Relaxed structures: amorphous Y61Hf39 oxynitride with 42% N

A learned potential made each cell by melting and quenching, and DFT then relaxed it at 0 K.

A cell of the glass, with its volume free (Hf17N25O34Y25), relaxed in r2SCAN+rVV10:
101
Lattice="11.4569 0 0 0 11.4569 0 0 0 11.4569" pbc="T T T"
Hf 1.509 1.499 0.442
N 11.28 6.327 0.537
O 9.843 3.367 0.632
Y 4.193 10.927 0.603
N 11.064 0.456 0.879
Y 4.39 7.313 0.912
N 2.54 6.051 1.046
O 6.599 7.784 0.991
O 7.776 10.94 1.316
O 6.675 2.068 1.613
O 7.717 5.146 1.562
N 2.519 0.282 1.797
Hf 1.119 7.262 1.891
Y 9.808 10.273 1.894
Hf 10.514 2.139 2.039
Y 9.9 5.256 1.976
N 0.999 2.616 2.092
O 4.039 3.145 2.406
N 0.198 9.024 2.49
O 5.341 11.053 2.462
O 5.185 5.863 2.552
Y 6.28 3.806 2.846
Hf 7.133 6.814 2.809
O 9.125 7.207 2.838
Hf 1.787 10.232 2.91
Hf 7.159 0.605 2.993
N 3.255 8.771 3
Y 3.125 5.04 3.081
O 9.368 0.802 3.184
Hf 2.527 1.836 3.424
N 0.704 6.165 3.522
O 10.257 3.68 3.656
O 6.279 8.349 3.864
Hf 4.877 9.773 3.947
N 7.098 2.309 4.284
O 9.571 9.742 4.312
N 1.428 0.149 4.405
N 7.352 5.399 4.363
Y 10.688 7.842 4.367
N 2.048 3.457 4.616
Hf 0.372 4.627 4.807
Y 10.739 0.086 4.894
O 3.963 1.143 4.912
N 6.527 11.098 4.853
O 3.794 5.853 5.069
Y 8.664 3.827 5.297
Y 7.709 9.369 5.386
Hf 5.803 1.53 5.627
Y 2.54 7.602 5.747
Y 5.802 5.959 5.751
O 3.903 9.623 5.762
N 10.32 5.277 6.11
N 0.473 8.447 6.195
O 5.462 3.591 6.277
Y 2.56 0.079 6.419
O 1.547 5.551 6.407
Y 3.251 3.905 6.485
O 6.362 7.991 6.517
N 10.744 11.441 7.029
O 8.603 2.707 7.211
O 6.302 1.091 7.545
N 8.594 9.547 7.473
Hf 10.694 9.452 7.513
Hf 0.013 5.937 7.646
Y 8.573 0.513 7.679
N 2.903 1.921 7.673
Hf 4.979 9.003 7.702
N 3.534 7.631 7.841
O 6.262 5.633 7.967
Y 7.874 7.452 8.19
Y 6.79 3.455 8.289
O 10.21 7.403 8.329
O 3.617 10.475 8.341
O 3.332 4.628 8.697
N 0.308 4.402 9.049
Hf 4.62 6.194 8.999
Y 4.627 0.944 9.068
Hf 1.765 2.876 9.114
N 5.936 8.161 9.303
Y 2.309 8.942 9.396
O 0.168 9.718 9.384
O 8.284 4.496 9.597
O 1.212 7.03 9.638
N 9.033 1.006 9.784
Y 9.958 3.167 9.775
N 0.523 1.514 9.95
N 5.844 2.599 10.093
Hf 10.677 11.425 10.34
O 8.44 7.429 10.351
Y 10.539 7.873 10.461
O 5.901 11.072 10.572
O 3.386 1.265 10.876
Hf 1.338 5.465 10.878
N 4.988 5.644 10.902
O 2.147 3.523 11.048
Y 7.214 5.763 11.007
Y 7.291 9.273 11.002
Y 7.261 1.241 11.18
O 9.621 9.703 11.224
O 3.309 9.036 11.294
Y 4.355 3.494 11.436

A cell of the glass, with its volume free (Hf16N25O35Y27), relaxed in r2SCAN+rVV10:
103
Lattice="11.419 0 0 0 11.419 0 0 0 11.419" pbc="T T T"
Hf 3.125 0.148 0.082
Y 6.528 0.481 0.16
Hf 9.751 2.262 0.213
O 2.186 7.305 0.341
Y 6.535 8.392 0.255
O 5.491 4.681 0.363
N 2.288 4.61 0.659
N 4.823 1.613 0.855
Y 9.732 6.654 1.021
O 10.684 8.739 0.993
O 7.379 10.259 1.105
O 8.099 1.808 1.24
Y 3.953 6.312 1.371
N 10.482 0.311 1.52
N 2.235 1.66 1.571
O 8.148 7.885 1.601
Y 7 3.734 1.721
O 2.735 10.167 1.833
N 10.697 3.238 1.867
Hf 1.365 3.42 1.959
N 5.557 7.68 2.107
Y 1.132 8.23 2.159
Y 9.159 9.832 2.228
O 8.182 5.465 2.467
Y 1.247 0.007 2.849
Hf 4.152 1.776 2.755
Hf 9.887 1.573 2.993
N 11.075 6.425 3.013
O 5.289 3.419 3.15
Y 4.463 9.35 3.209
Hf 7.105 7.221 3.345
N 2.816 7.407 3.335
O 5.124 0.202 3.495
O 2.537 3.863 3.605
Hf 9.829 4.834 3.631
O 8.561 3.016 3.773
O 8.641 8.542 3.969
N 0.231 9.435 4.089
O 8.783 0.2 4.186
O 11.411 1.224 4.239
O 2.758 0.901 4.279
Y 1.611 5.791 4.377
O 6.166 8.622 4.639
O 11.299 4.018 4.739
O 6.352 5.88 4.793
Y 4.643 4.474 4.984
Hf 10.32 7.912 4.978
Y 1.531 2.523 5.29
Hf 7.985 1.807 5.393
N 9.209 5.869 5.353
O 3.948 9.91 5.406
Y 2.043 8.79 5.5
Y 7.629 10.012 5.479
Hf 4.458 0.513 5.647
Y 10.942 11.041 5.846
O 3.97 2.603 5.936
N 6.512 0.657 5.996
O 6.763 3.476 5.95
N 3.641 6.534 6.118
N 0.605 7.011 6.206
Hf 7.513 5.31 6.43
N 9.585 9.199 6.461
N 1.779 4.364 6.606
Y 5.143 8.118 6.586
Y 10.894 5.075 6.725
N 9.334 1.35 6.914
N 0.998 9.933 7.035
N 1.044 1.53 7.355
Hf 2.283 6.064 7.468
O 6.516 6.663 7.592
N 4.215 0.634 7.721
N 6.822 9.626 7.724
Y 6.344 2.403 7.952
Y 2.961 2.859 8.042
Y 11.269 8.412 8.127
O 9.795 6.491 8.16
O 3.944 9.182 8.219
Hf 10.738 2.045 8.251
N 7.703 4.313 8.355
Y 2.153 11.225 8.35
Y 8.214 8.004 8.459
Y 8.617 11.129 8.496
O 10.729 3.97 8.677
Hf 5.329 10.652 8.718
O 4.924 3.551 9.067
O 1.596 7.284 9.097
O 2.586 4.825 9.254
O 6.816 0.702 9.36
N 9.653 9.446 9.462
Hf 9.179 5.056 9.551
Y 5.967 5.491 9.672
N 10.149 1.094 9.946
O 2.827 1.595 10.027
Y 3.195 8.604 10.202
O 7.877 6.632 10.307
N 1.751 10.395 10.452
Hf 1.423 5.806 10.619
O 4.852 7.163 10.688
O 10.884 5.803 10.776
N 4.812 10.373 10.763
Y 10.979 10.488 10.96
Y 3.837 3.262 11.083
O 8.721 3.957 11.221

A cell of the glass, with its volume free (Hf17N25O34Y25), relaxed in r2SCAN+rVV10:
101
Lattice="11.3922 0 0 0 11.3922 0 0 0 11.3922" pbc="T T T"
O 8.627 0.288 0.238
O 4.639 7.168 0.626
Y 9.197 6.974 0.701
Y 2.096 0.318 1.036
O 5.979 10.33 1.031
O 2.781 3.531 1.213
O 4.973 4.804 1.175
Y 5.191 2.623 1.27
Y 0.257 3.744 1.341
O 7.558 5.696 1.435
O 1.826 7.246 1.414
O 9.719 2.938 1.506
Hf 3.172 5.636 1.499
O 10.845 5.778 1.488
N 3.311 9.846 1.5
N 9.139 9.062 1.786
O 7.196 1.926 1.98
N 0.4 10.606 2.031
Y 7.893 11.043 2.23
O 1.077 1.888 2.331
O 3.879 1.006 2.386
Hf 4.806 10.656 2.771
Hf 2.602 8.461 2.922
Y 6.051 5.553 2.977
Hf 10.597 9.305 3.141
O 1.863 4.821 3.203
Y 8.666 3.072 3.386
O 4.831 3.442 3.402
N 3.74 6.744 3.435
Y 2.813 2.659 3.468
Y 0.079 6.258 3.505
Hf 0.119 0.726 3.63
N 6.477 10.684 4.026
N 9.669 10.863 3.993
O 10.018 4.799 4.159
N 6.836 7.311 4.214
O 7.259 4.387 4.345
N 1.052 8.452 4.305
N 3.834 9.552 4.361
O 9.856 7.67 4.543
N 10.393 2.106 4.678
N 1.725 0.619 4.922
Y 7.936 9.103 4.922
Hf 2.881 5.522 4.984
Hf 5.102 7.696 5.006
Y 8.469 5.912 5.344
Y 5.732 3.131 5.459
O 3.093 3.584 5.535
O 4.978 5.601 5.505
Hf 1.971 10.065 5.587
Hf 9.124 0.677 5.657
N 7.579 1.867 5.79
Hf 10.899 3.787 5.838
N 0.853 5.581 5.798
Y 5.271 10.838 6.061
Y 11.204 7.672 6.512
N 5.896 8.695 6.644
O 8.621 10.302 6.634
O 4.675 1.506 6.832
Y 2.49 1.815 6.807
N 9.265 4.293 6.851
O 3.111 6.545 6.972
O 9.115 7.139 7.217
N 0.335 9.756 7.156
N 3.241 10.307 7.153
O 9.84 1.152 7.535
N 0.67 3.3 7.52
Hf 8.154 2.726 7.693
N 6.357 3.701 7.683
Hf 1.638 5.137 7.748
Y 4.931 5.325 7.71
Y 4.186 8.435 8.199
Hf 9.999 10.525 8.176
Y 7.564 7.94 8.608
O 3.364 4.019 8.669
O 2.014 1.324 8.849
Y 9.787 5.394 8.826
N 0.514 6.386 8.799
Y 1.743 10.493 8.857
Y 5.266 2.226 8.99
O 7.184 1.249 9.102
Hf 11.359 1.996 9.096
O 5.548 6.763 9.096
O 9.474 3.1 9.424
N 8.767 9.614 9.533
O 5.518 9.444 9.715
N 11.202 11.354 9.695
N 8.299 6.382 10.082
N 2.703 8.72 10.063
Y 7.115 10.812 10.305
Hf 2.594 3.351 10.54
Hf 1.332 7.257 10.635
N 0.685 2.92 10.744
O 6.358 3.335 10.803
O 3.921 1.811 10.854
O 2.386 5.439 10.954
Y 6.328 5.614 10.972
O 11.037 8.108 11.066
Y 8.361 2.441 11.312
Hf 4.377 8.963 11.385
Y 10.283 10.133 11.389

A cell of the glass, with its volume free (Hf16N25O35Y27), relaxed in r2SCAN+rVV10:
103
Lattice="11.2997 0 0 0 11.2997 0 0 0 11.2997" pbc="T T T"
O 5.353 4.39 0.048
N 6.095 7.18 0.345
Y 2.598 8.844 0.433
Y 0.518 0.071 0.588
Hf 10.054 4.652 0.692
Y 7.696 11.164 0.675
N 0.796 4.093 0.805
N 5.28 10.125 0.818
Hf 3.968 3.139 0.9
O 2.489 1.685 1.206
Y 10.245 8.13 1.335
Y 7.122 3.316 1.604
N 5.271 1.866 1.681
Hf 1.801 5.962 1.841
Y 4.983 6.077 1.971
Hf 6.768 8.589 2.027
O 1.953 10.426 2.163
N 3.095 7.445 2.283
N 3.198 4.368 2.361
Y 3.864 0.249 2.49
Hf 1.397 2.891 2.544
N 9.126 4.231 2.493
O 10.646 9.954 2.626
N 11.081 1.576 2.749
O 0.118 6.68 2.709
O 7.595 10.382 2.704
O 8.582 7.844 2.864
N 6.21 4.584 2.999
N 5.849 7.512 3.433
Hf 0.739 11.277 3.602
Hf 9.931 3.061 3.961
O 4.739 10.358 4.01
N 2.369 1.32 4.117
N 0.604 4.077 4.068
Y 7.575 5.971 4.052
Hf 9.547 9.195 4.214
Y 4.655 3.724 4.303
Y 3.901 8.256 4.344
Y 6.867 0.122 4.466
O 8.332 1.887 4.599
Hf 0.209 6.083 4.744
O 5.534 1.905 5.082
O 1.891 7.009 5.167
O 11.136 10.454 5.166
N 10.311 7.671 5.378
O 9.113 4.613 5.494
N 8.42 10.222 5.469
Y 3.994 0.274 5.749
O 6.124 4.906 5.685
Y 1.563 2.675 5.784
O 10.722 2.332 5.929
O 3.198 4.094 6.102
O 7.628 7.315 6.071
Y 7.355 3.158 6.174
O 2.817 9.727 6.209
O 4.417 7.289 6.474
Y 0.757 8.961 6.632
Y 9.738 0.36 6.679
N 5.835 10.578 6.703
Hf 9.356 6.491 6.938
N 11.282 5.512 6.973
Y 2.602 6.038 7.026
Hf 7.358 9.319 7.017
O 2.959 1.357 7.264
Hf 6.146 6.281 7.279
Hf 10.417 3.652 7.539
N 8.76 2.323 7.922
O 5.88 2.435 7.872
Y 4.152 9.002 7.895
O 0.943 2.787 8.04
N 11.255 10.591 8.014
Y 3.835 3.245 8.061
N 7.962 5.363 8.167
O 1.846 7.761 8.191
N 8.28 10.657 8.282
Hf 6.695 0.616 8.494
N 4.986 5.137 8.535
N 6.386 8.036 8.531
O 9.805 7.668 8.558
Y 1.54 0.553 8.732
O 2.198 4.991 9.155
O 5.225 10.657 9.253
Y 6.729 3.793 9.47
Y 0.417 6.564 9.517
Y 9.854 9.731 9.602
O 10.67 4.095 9.656
Y 9.357 2 10.046
O 3.968 8.269 10.032
Y 8.098 6.827 10.1
O 3.294 2.61 10.167
Hf 1.253 3.429 10.179
Y 4.089 6.094 10.244
O 0.381 1.607 10.319
N 6.985 1.433 10.379
Hf 5.943 8.909 10.471
O 2.456 10.88 10.526
Y 4.463 0.503 10.837
O 8.393 3.862 11.055
O 9.692 0.148 11.17
N 10.009 6.468 11.203
O 1.93 6.693 11.241
N 8.037 9.055 11.192
O 0.28 9.192 11.181

A cell of the glass, with its volume free (Hf17N25O34Y25), relaxed in r2SCAN+rVV10:
101
Lattice="11.3244 0 0 0 11.3244 0 0 0 11.3244" pbc="T T T"
Y 8.135 4.372 0.033
N 8.706 11.136 0.043
N 0.301 11.013 0.126
N 1.386 4.935 0.397
Y 5.698 7.44 0.681
Hf 1.567 9.606 0.732
O 6.689 2.828 0.899
Y 10.633 6.332 0.863
O 6.214 0.109 1.074
Y 4.685 4.03 1.194
N 10.295 3.281 1.283
Hf 2.685 1.269 1.535
Hf 2.541 6.603 1.527
Y 10.415 0.932 1.574
O 0.885 7.872 1.594
N 3.031 10.607 1.743
N 8.75 5.487 1.903
N 7.272 8.214 2.071
Y 7.976 10.22 2.127
O 5.929 5.582 2.269
N 4.297 2.17 2.388
N 4.058 7.709 2.412
Hf 6.276 1.467 2.605
N 1.097 1.637 2.728
N 3.103 5.021 2.712
Y 0.941 3.952 2.832
N 8.375 1.611 2.877
Hf 9.005 3.613 2.884
Hf 7.6 6.587 3.175
N 10.289 10.565 3.198
O 0.047 5.967 3.366
Y 4.077 9.655 3.449
Y 10.935 8.379 3.655
O 6.144 10.943 3.663
Hf 4.479 6.15 3.769
O 1.862 9.049 4.197
Y 1.052 11.206 4.208
O 10.387 3.405 4.301
O 9.135 7.235 4.434
O 6.102 2.197 4.546
Y 3.805 2.307 4.637
O 7.865 4.638 4.561
O 3.232 0.082 4.789
Y 9.479 1.082 4.827
O 4.812 4.437 4.972
O 6.259 7.259 4.977
Y 10.291 5.454 5.314
N 3.518 6.943 5.402
O 2.109 3.278 5.543
Y 6.528 0.32 5.754
Hf 6.511 3.759 5.819
N 11.116 8.789 5.933
Hf 1.813 8.006 5.977
O 8.54 10.566 6.045
N 11.251 0.607 6.059
Y 8.254 8.095 6.234
O 0.994 6.136 6.319
O 7.956 2.073 6.415
Y 3.073 4.979 6.601
O 4.837 1.342 6.699
Hf 4.992 7.794 6.657
O 5.576 9.848 6.679
Y 3.515 10.944 6.877
Hf 10.443 10.29 7.012
Y 0.862 2.44 7.191
O 10.45 3.932 7.245
O 9.555 6.672 7.337
O 5.019 3.89 7.443
N 3.1 8.805 7.388
O 7.533 4.543 7.522
Hf 8.774 3.108 7.948
N 6.69 7.557 7.905
O 2.46 1.038 8.066
O 4.098 6.451 8.146
Y 0.105 5.825 8.293
N 1.775 4.18 8.525
O 8.86 9.439 8.557
Y 6.645 9.77 8.731
Y 4.271 2.234 8.833
Y 5.857 5.428 8.807
O 0.091 10.343 8.758
O 0.052 1.778 9.226
O 1.627 6.914 9.378
Y 8.664 7.127 9.354
Hf 3.249 8.095 9.424
N 5.88 0.538 9.522
Hf 1.428 0.356 9.759
N 8.43 2.678 9.864
Hf 2.647 5.158 10.106
O 9.976 5.279 10.134
O 4.471 4.09 10.239
O 5.246 8.925 10.222
N 2.534 9.799 10.295
Hf 10.029 9.974 10.311
Y 11.254 3.427 10.606
O 7.028 6.082 10.572
Hf 7.316 1.215 10.844
N 2.938 1.42 10.813
N 9.949 8.103 10.932
N 3.684 6.707 11.121
Y 4.49 10.858 11.078

A cell of the glass, with its volume free (Hf16N24O35Y26), relaxed in r2SCAN+rVV10:
101
Lattice="11.4645 0 0 0 11.4645 0 0 0 11.4645" pbc="T T T"
O 11.129 3.273 0.262
Y 6.235 3.885 0.325
O 1.156 6.592 0.442
Y 5.05 0.234 0.721
N 6.679 10.193 0.651
Hf 1.457 2.478 0.897
Y 1.867 10.196 0.928
N 7.802 5.481 1.01
Y 3.267 6.046 0.965
O 11.387 8.975 1.283
N 5.714 2.111 1.567
Y 9.73 4.443 1.603
O 2.867 8.368 1.79
O 5.773 7.837 1.858
O 3.597 11.029 2.207
N 5.045 4.967 2.265
Hf 7.442 9.363 2.378
Hf 6.802 6.232 2.538
Y 0.92 7.344 2.485
O 0.899 11.383 2.515
N 2.342 2.599 2.754
N 8.908 10.702 2.757
Y 7.49 1.382 2.899
Hf 4.378 3.019 2.873
N 8.804 3.034 3.003
O 11.052 5.538 3.027
O 2.478 5.931 3.118
O 8.35 7.61 3.1
Hf 10.873 10.24 3.114
Y 4.336 9.269 3.226
Y 2.429 0.67 3.903
N 6.447 10.122 3.965
Y 1.251 4.3 4.157
N 0.063 8.502 4.303
Y 4.377 5.78 4.404
N 5.009 1.904 4.453
Y 9.905 6.786 4.495
O 6.569 5.91 4.552
O 3.723 7.861 4.818
O 3.357 4.045 4.908
N 10.63 11.067 4.947
Hf 8.46 10.582 4.962
Y 9.386 2.913 5.147
O 3.885 10.617 5.125
N 7.828 0.938 5.298
Hf 5.697 0.245 5.445
O 0.038 3.03 5.437
O 9.354 5.055 5.712
O 0.794 5.922 5.766
Hf 2.01 7.503 5.927
O 2.42 1.47 5.968
Hf 11.038 9.477 6.184
Hf 4.158 2.824 6.375
O 10.038 7.665 6.548
Y 7.348 5.393 6.569
Y 4.993 8.496 6.648
O 6.375 10.217 6.795
N 9.117 10.097 6.906
N 1.496 9.182 7.022
N 5.579 4.164 7.126
Y 2.88 11.067 7.132
O 6.604 7.3 7.155
N 5.034 1.092 7.327
Y 0.866 2.399 7.343
O 8.578 2.705 7.343
N 3.302 6.972 7.395
Hf 8.985 0.637 7.482
Y 10.784 5.731 7.508
O 2.924 3.501 7.976
Y 8.336 8.341 8.063
N 10.802 0.942 8.293
O 8.745 6.069 8.402
O 4.141 9.669 8.401
O 1.984 0.853 8.602
Y 6.706 2.69 8.588
Hf 5.861 11.013 8.641
O 11.26 3.874 8.741
Y 4.408 5.324 8.697
Hf 2.307 8.14 8.952
N 7.716 0.572 9.092
N 0.663 6.914 9.133
O 6.822 9.327 9.461
Hf 0.566 0.012 9.847
Y 3.354 2.172 9.798
Y 9.876 2.425 9.908
O 5.114 3.545 9.93
O 4.827 0.52 10.102
O 9.484 8.693 10.093
O 6.316 6.255 10.154
N 1.168 9.515 10.211
N 8.045 3.652 10.301
Hf 8.299 5.642 10.369
O 3.676 7.246 10.363
Y 0.706 4.981 10.457
Y 8.486 10.579 10.722
Hf 11.237 7.949 10.788
O 10.317 0.381 10.921
Y 5.669 8.177 10.901
O 10.189 6.013 11.072
N 1.901 0.856 11.264
N 2.519 3.894 11.364
